Relaxed structures: P3121 AlPO4(10-10) on P42/mnm Bi2MgO6(101)

1 cell of AlPO4(10-10) on 1 of Bi2MgO6(101), with [1-210] along [010]; the film is strained by +0.1% and −1.4% in the plane and −0.2% along its normal. The learned potential PET-MAD placed the film on the substrate, for up to three pairs of terminations. DFT then relaxed up to 6 Å on each side of the interface, with the rest of the substrate held and the rest of the film rigid, and the same atoms of each slab alone.

The interface (15 Al, 24 Bi, 12 Mg, 132 O and 15 P atoms), relaxed in r2SCAN+rVV10:
198
Lattice="4.826 0 0 0 10.8912 0 0 0 64" pbc="T T F"
O 4.189 9.279 7.174
O 1.123 1.878 7.318
Mg 0.104 0.228 7.659
O 3.939 6.31 8.507
O 3.425 0.867 8.748
Bi 2.211 2.668 8.801
O 1.532 4.602 8.815
Bi 4.743 8.208 8.758
O 1.132 9.967 8.901
O 3.926 3.34 9.88
Bi 4.825 5.258 10.1
O 1.027 7.15 10.211
O 3.432 8.84 10.206
Bi 2.454 10.693 10.29
O 1.424 1.64 10.41
O 3.351 5.902 11.487
O 3.898 0.513 11.574
Mg 4.81 2.365 11.649
Mg 2.415 7.761 11.64
O 0.912 4.215 11.706
O 1.498 9.623 11.8
O 3.368 2.984 12.952
O 3.871 8.429 12.952
Bi 2.413 4.867 13.086
Bi 0 10.312 13.086
O 0.927 1.306 13.188
O 1.486 6.751 13.188
O 3.34 0.062 14.427
O 3.899 5.508 14.427
Bi 2.413 1.947 14.529
Bi 0 7.393 14.529
O 1.458 3.83 14.663
O 0.955 9.275 14.663
O 3.899 2.623 15.853
O 3.34 8.068 15.853
Mg 0 4.476 15.971
Mg 2.413 9.922 15.971
O 1.486 0.883 16.088
O 0.927 6.329 16.088
O 3.368 5.122 17.278
O 3.871 10.568 17.278
Bi 0 1.559 17.412
Bi 2.413 7.005 17.412
O 0.927 3.444 17.514
O 1.486 8.89 17.514
O 3.34 2.201 18.753
O 3.899 7.646 18.753
Bi 2.413 4.085 18.855
Bi 0 9.531 18.855
O 0.955 0.522 18.99
O 1.458 5.968 18.99
O 3.899 4.761 20.179
O 3.34 10.207 20.179
Mg 2.413 1.169 20.297
Mg 0 6.614 20.297
O 1.486 3.022 20.415
O 0.927 8.467 20.415
O 3.871 1.815 21.604
O 3.368 7.261 21.604
Bi 0 3.698 21.739
Bi 2.413 9.143 21.739
O 1.486 0.137 21.841
O 0.927 5.583 21.841
O 3.34 4.339 23.08
O 3.899 9.785 23.08
Bi 0 0.778 23.182
Bi 2.413 6.224 23.182
O 0.955 2.661 23.316
O 1.458 8.107 23.316
O 3.34 1.454 24.506
O 3.899 6.9 24.506
Mg 2.413 3.307 24.623
Mg 0 8.753 24.623
O 1.486 5.16 24.741
O 0.927 10.606 24.741
O 3.871 3.953 25.931
O 3.368 9.399 25.931
Bi 2.413 0.391 26.065
Bi 0 5.836 26.065
O 1.486 2.275 26.167
O 0.927 7.721 26.167
O 3.899 1.032 27.406
O 3.34 6.478 27.406
Bi 0 2.917 27.508
Bi 2.413 8.362 27.508
O 0.952 4.795 27.627
O 1.457 10.242 27.627
O 3.876 9.057 28.823
Mg 0.006 0.016 28.947
O 3.36 3.581 28.868
Mg 2.4 5.431 28.93
O 1.455 7.287 29.028
O 0.968 1.858 29.063
O 3.807 6.145 30.261
Bi 0.003 7.986 30.344
O 3.459 0.662 30.387
O 1.003 9.83 30.402
Bi 2.409 2.556 30.456
O 1.431 4.425 30.452
O 3.876 3.265 31.793
Bi 4.768 5.085 31.776
O 3.506 8.701 31.756
Bi 2.327 10.502 31.817
O 1.028 6.9 31.877
O 1.488 1.505 32.009
Mg 2.384 7.652 33.133
O 1.44 4.127 33.175
O 3.615 6.022 33.321
O 1.753 9.555 33.462
P 0.995 3.531 34.486
O 4.356 3.817 34.733
O 1.363 2.098 34.925
Al 3.339 5.337 34.906
O 1.835 6.868 35.041
O 1.983 4.236 35.613
O 4.467 6.055 36.11
P 0.895 6.926 36.257
Al 1.856 2.565 36.597
O 0.405 8.33 36.659
O 0.24 3.029 37.164
O 1.765 6.442 37.442
O 2.28 1.159 37.559
O 2.965 9.686 37.999
O 2.905 3.83 38.126
Al 4.535 8.944 38.149
P 4.422 3.499 38.433
P 2.11 10.842 38.504
O 0.665 10.356 38.586
Al 1.908 5.281 38.672
O 0.278 4.729 39.015
O 4.549 2.359 39.415
O 4.353 7.666 39.388
O 2.51 0.375 39.938
O 2.599 5.975 40.085
Al 3.481 1.69 40.545
P 3.48 7.136 40.546
O 2.602 8.3 41.009
O 2.513 3.006 41.155
O 4.37 6.634 41.677
O 4.443 1.037 41.832
O 0.544 3.986 42.29
O 0.379 9.59 42.3
P 1.976 3.502 42.492
Al 1.975 8.946 42.492
Al 4.391 5.324 42.829
P 4.387 10.77 42.828
O 2.794 4.681 43.021
O 2.956 10.283 43.029
O 2.031 2.338 43.482
O 1.956 7.633 43.639
O 0.097 0.375 44.165
O 0.186 5.975 44.312
Al 1.068 1.69 44.772
P 1.067 7.136 44.773
O 0.189 8.3 45.236
O 0.1 3.006 45.382
O 1.957 6.634 45.904
O 2.03 1.037 46.059
O 2.957 3.986 46.517
O 2.792 9.59 46.527
P 4.389 3.502 46.719
Al 4.388 8.946 46.719
Al 1.978 5.324 47.056
P 1.974 10.77 47.055
O 0.381 4.681 47.248
O 0.543 10.283 47.256
O 4.444 2.338 47.709
O 4.369 7.633 47.866
O 2.51 0.375 48.392
O 2.599 5.975 48.539
Al 3.481 1.69 48.999
P 3.48 7.136 49
O 2.602 8.3 49.463
O 2.513 3.006 49.609
O 4.366 6.628 50.137
O 4.399 0.933 50.288
O 0.24 9.447 50.722
O 0.553 3.956 50.775
P 1.988 3.488 50.967
Al 1.879 8.795 50.963
Al 4.425 5.337 51.349
P 4.356 10.675 51.273
O 2.843 4.614 51.516
O 2.824 10.356 51.616
O 2.051 2.28 51.917
O 2.078 7.556 52.096
O 0.204 0.195 52.582
Al 1.857 0.809 52.758
O 0.336 5.91 52.774
P 1.3 6.973 53.349
O 0.354 8.185 53.71
O 2.371 0.786 54.352
O 2.176 6.528 54.428
Al 4.679 9.186 54.966
O 3.021 9.443 55.133
P 2.319 10.768 55.648
O 0.832 10.309 55.753
O 2.896 0.499 56.825

The strained slab of P3121 AlPO4(10-10) alone (15 Al, 60 O and 15 P atoms), relaxed in r2SCAN+rVV10:
90
Lattice="4.826 0 0 0 10.8912 0 0 0 38.4" pbc="T T F"
O 2.211 4.543 7.577
O 4.64 4.31 8.372
P 1.237 3.828 8.485
O 1.285 2.295 8.738
Al 3.224 5.341 8.998
O 1.903 6.737 9.152
O 2.041 4.164 9.916
O 4.425 6.103 10.109
P 0.905 6.901 10.301
Al 1.589 2.456 10.521
O 0.439 8.34 10.63
O 4.804 2.972 11.056
O 2.113 1.122 11.516
O 1.673 6.459 11.564
O 2.98 9.72 11.962
Al 4.52 8.907 12.13
O 2.813 3.77 12.321
P 4.32 3.43 12.422
P 2.075 10.817 12.512
O 0.662 10.272 12.646
Al 1.856 5.229 12.722
O 0.236 4.64 12.966
O 4.555 2.261 13.363
O 4.329 7.651 13.375
O 2.495 0.372 13.934
O 2.584 5.971 14.081
Al 3.467 1.687 14.54
P 3.465 7.133 14.542
O 2.587 8.297 15.004
O 2.498 3.003 15.151
O 4.355 6.631 15.673
O 4.428 1.033 15.828
O 0.529 3.982 16.286
O 0.364 9.587 16.296
P 1.961 3.498 16.488
Al 1.96 8.942 16.487
Al 4.377 5.32 16.824
P 4.373 10.766 16.824
O 2.779 4.678 17.017
O 2.941 10.28 17.025
O 2.016 2.335 17.478
O 1.941 7.629 17.634
O 0.082 0.372 18.161
O 0.171 5.971 18.307
Al 1.054 1.687 18.767
P 1.052 7.133 18.769
O 0.174 8.297 19.231
O 0.085 3.003 19.378
O 1.942 6.631 19.9
O 2.015 1.033 20.054
O 2.942 3.982 20.513
O 2.777 9.587 20.523
P 4.374 3.498 20.715
Al 4.373 8.942 20.714
Al 1.964 5.32 21.051
P 1.96 10.766 21.05
O 0.366 4.678 21.244
O 0.528 10.28 21.252
O 4.429 2.335 21.705
O 4.354 7.629 21.861
O 2.495 0.372 22.388
O 2.584 5.971 22.534
Al 3.467 1.687 22.994
P 3.465 7.133 22.996
O 2.587 8.297 23.458
O 2.498 3.003 23.605
O 4.351 6.624 24.133
O 4.385 0.929 24.283
O 0.226 9.443 24.718
O 0.538 3.953 24.77
P 1.973 3.485 24.962
Al 1.864 8.792 24.959
Al 4.41 5.333 25.345
P 4.341 10.672 25.269
O 2.828 4.611 25.512
O 2.809 10.352 25.612
O 2.036 2.276 25.913
O 2.063 7.552 26.092
O 0.189 0.192 26.578
Al 1.842 0.805 26.753
O 0.321 5.907 26.77
P 1.286 6.97 27.345
O 0.34 8.182 27.706
O 2.356 0.782 28.347
O 2.161 6.525 28.424
Al 4.665 9.183 28.962
O 3.006 9.439 29.128
P 2.304 10.765 29.644
O 0.818 10.306 29.749
O 2.881 0.496 30.821

The interface (15 Al, 24 Bi, 12 Mg, 132 O and 15 P atoms), relaxed in r2SCAN+rVV10:
198
Lattice="4.826 0 0 0 10.8912 0 0 0 64" pbc="T T F"
O 4.08 1.371 7.289
O 3.162 6.817 7.291
O 1.143 4.669 7.369
O 1.264 10.111 7.367
Bi 0.09 3.08 7.764
Bi 2.325 8.527 7.763
Mg 0.045 0.154 8.895
Mg 2.367 5.6 8.893
O 3.429 3.827 8.982
O 3.806 9.275 8.988
O 1.323 7.371 9.149
O 1.087 1.927 9.154
O 3.442 0.859 10.35
O 3.798 6.303 10.349
Bi 2.447 2.72 10.505
O 1.396 4.546 10.465
Bi 4.793 8.164 10.504
O 1.015 9.992 10.468
O 3.877 3.389 11.844
O 3.365 8.834 11.846
Bi 4.825 5.257 11.897
Bi 2.416 10.703 11.898
O 1.462 1.679 12.043
O 0.951 7.125 12.044
O 3.899 0.484 13.224
O 3.34 5.93 13.224
Mg 0 2.338 13.342
Mg 2.413 7.783 13.342
O 0.927 4.191 13.46
O 1.486 9.636 13.46
O 3.368 2.984 14.649
O 3.871 8.429 14.649
Bi 2.413 4.867 14.784
Bi 0 10.312 14.784
O 0.927 1.306 14.886
O 1.486 6.751 14.886
O 3.34 0.062 16.125
O 3.899 5.508 16.125
Bi 2.413 1.947 16.227
Bi 0 7.393 16.227
O 1.458 3.83 16.361
O 0.955 9.275 16.361
O 3.899 2.623 17.551
O 3.34 8.068 17.551
Mg 0 4.476 17.669
Mg 2.413 9.922 17.669
O 1.486 0.883 17.786
O 0.927 6.329 17.786
O 3.368 5.122 18.976
O 3.871 10.568 18.976
Bi 0 1.559 19.11
Bi 2.413 7.005 19.11
O 0.927 3.444 19.212
O 1.486 8.89 19.212
O 3.34 2.201 20.451
O 3.899 7.646 20.451
Bi 2.413 4.085 20.553
Bi 0 9.531 20.553
O 0.955 0.522 20.688
O 1.458 5.968 20.688
O 3.899 4.761 21.877
O 3.34 10.207 21.877
Mg 2.413 1.169 21.995
Mg 0 6.614 21.995
O 1.486 3.022 22.113
O 0.927 8.467 22.113
O 3.871 1.815 23.302
O 3.368 7.261 23.302
Bi 0 3.698 23.436
Bi 2.413 9.143 23.436
O 1.486 0.137 23.539
O 0.927 5.583 23.539
O 3.34 4.339 24.777
O 3.899 9.785 24.777
Bi 0 0.778 24.88
Bi 2.413 6.224 24.88
O 0.955 2.661 25.014
O 1.458 8.107 25.014
O 3.34 1.454 26.203
O 3.899 6.9 26.203
Mg 2.413 3.307 26.321
Mg 0 8.753 26.321
O 1.486 5.16 26.439
O 0.927 10.606 26.439
O 3.89 3.981 27.56
O 3.358 9.372 27.707
Bi 2.425 0.351 27.767
O 1.484 2.231 27.781
Bi 4.821 5.859 27.762
O 0.949 7.718 27.876
Bi 0.037 2.896 29.075
O 3.832 1.055 29.152
O 1.012 4.781 29.247
O 3.381 6.554 29.171
Bi 2.334 8.381 29.308
O 1.384 10.251 29.369
O 3.495 3.712 30.368
O 1.008 1.887 30.624
Mg 2.405 5.48 30.553
O 3.72 9.049 30.71
Mg 4.808 0.02 30.818
O 1.288 7.229 30.807
Bi 2.58 2.516 31.809
O 3.53 0.854 32.135
O 1.929 4.488 32.184
Bi 4.732 7.996 32.208
O 3.523 6.375 32.413
O 0.825 9.711 32.434
O 1.235 2.163 33.403
O 4.042 3.738 33.483
Al 2.833 5.107 33.657
P 0.517 3.259 34.175
O 1.381 4.425 34.619
O 4.803 7.854 34.99
O 3.249 5.892 35.203
O 0.059 2.493 35.419
P 3.903 7.079 35.897
O 2.804 7.952 36.578
Al 4.243 2.347 36.915
O 2.588 2.897 36.965
O 4.642 6.437 37.172
O 4.468 0.789 37.533
O 0.52 9.379 37.914
O 0.396 3.677 37.975
Al 2.078 8.591 37.993
P 1.952 3.405 38.242
Al 4.322 5.311 38.415
P 4.452 10.47 38.47
O 3.041 9.933 38.642
O 2.666 4.678 38.68
O 2.058 2.3 39.278
O 1.968 7.377 39.287
O 0.106 0.125 39.823
O 0.195 5.724 39.97
Al 1.077 1.44 40.429
P 1.076 6.886 40.431
O 0.198 8.049 40.893
O 0.109 2.756 41.04
O 1.965 6.384 41.562
O 2.039 0.786 41.717
O 2.966 3.735 42.175
O 2.801 9.34 42.185
P 4.398 3.251 42.377
Al 4.397 8.695 42.376
Al 1.987 5.073 42.713
P 1.983 10.519 42.713
O 0.39 4.43 42.906
O 0.551 10.033 42.914
O 4.453 2.087 43.367
O 4.377 7.382 43.523
O 2.519 0.125 44.05
O 2.608 5.724 44.197
Al 3.49 1.44 44.656
P 3.489 6.886 44.658
O 2.611 8.049 45.12
O 2.522 2.756 45.267
O 4.378 6.384 45.789
O 4.452 0.786 45.944
O 0.553 3.735 46.402
O 0.388 9.34 46.412
P 1.985 3.251 46.604
Al 1.984 8.695 46.603
Al 4.4 5.073 46.94
P 4.396 10.519 46.94
O 2.803 4.43 47.133
O 2.965 10.033 47.141
O 2.04 2.087 47.594
O 1.964 7.382 47.751
O 0.106 0.125 48.277
O 0.195 5.724 48.423
Al 1.077 1.44 48.883
P 1.076 6.886 48.885
O 0.198 8.049 49.347
O 0.109 2.756 49.493
O 1.962 6.377 50.022
O 1.995 0.682 50.172
O 2.662 9.196 50.607
O 2.975 3.706 50.659
Al 4.301 8.545 50.848
P 4.41 3.237 50.851
Al 2.021 5.086 51.234
P 1.952 10.425 51.158
O 0.439 4.364 51.401
O 0.42 10.105 51.501
O 4.473 2.029 51.802
O 4.5 7.305 51.981
O 2.626 10.836 52.467
Al 4.278 0.558 52.643
O 2.757 5.659 52.659
P 3.722 6.722 53.234
O 2.776 7.935 53.595
O 4.793 0.535 54.236
O 4.598 6.278 54.313
Al 2.275 8.936 54.85
O 0.617 9.192 55.017
P 4.741 10.518 55.533
O 3.254 10.058 55.638
O 0.492 0.248 56.71
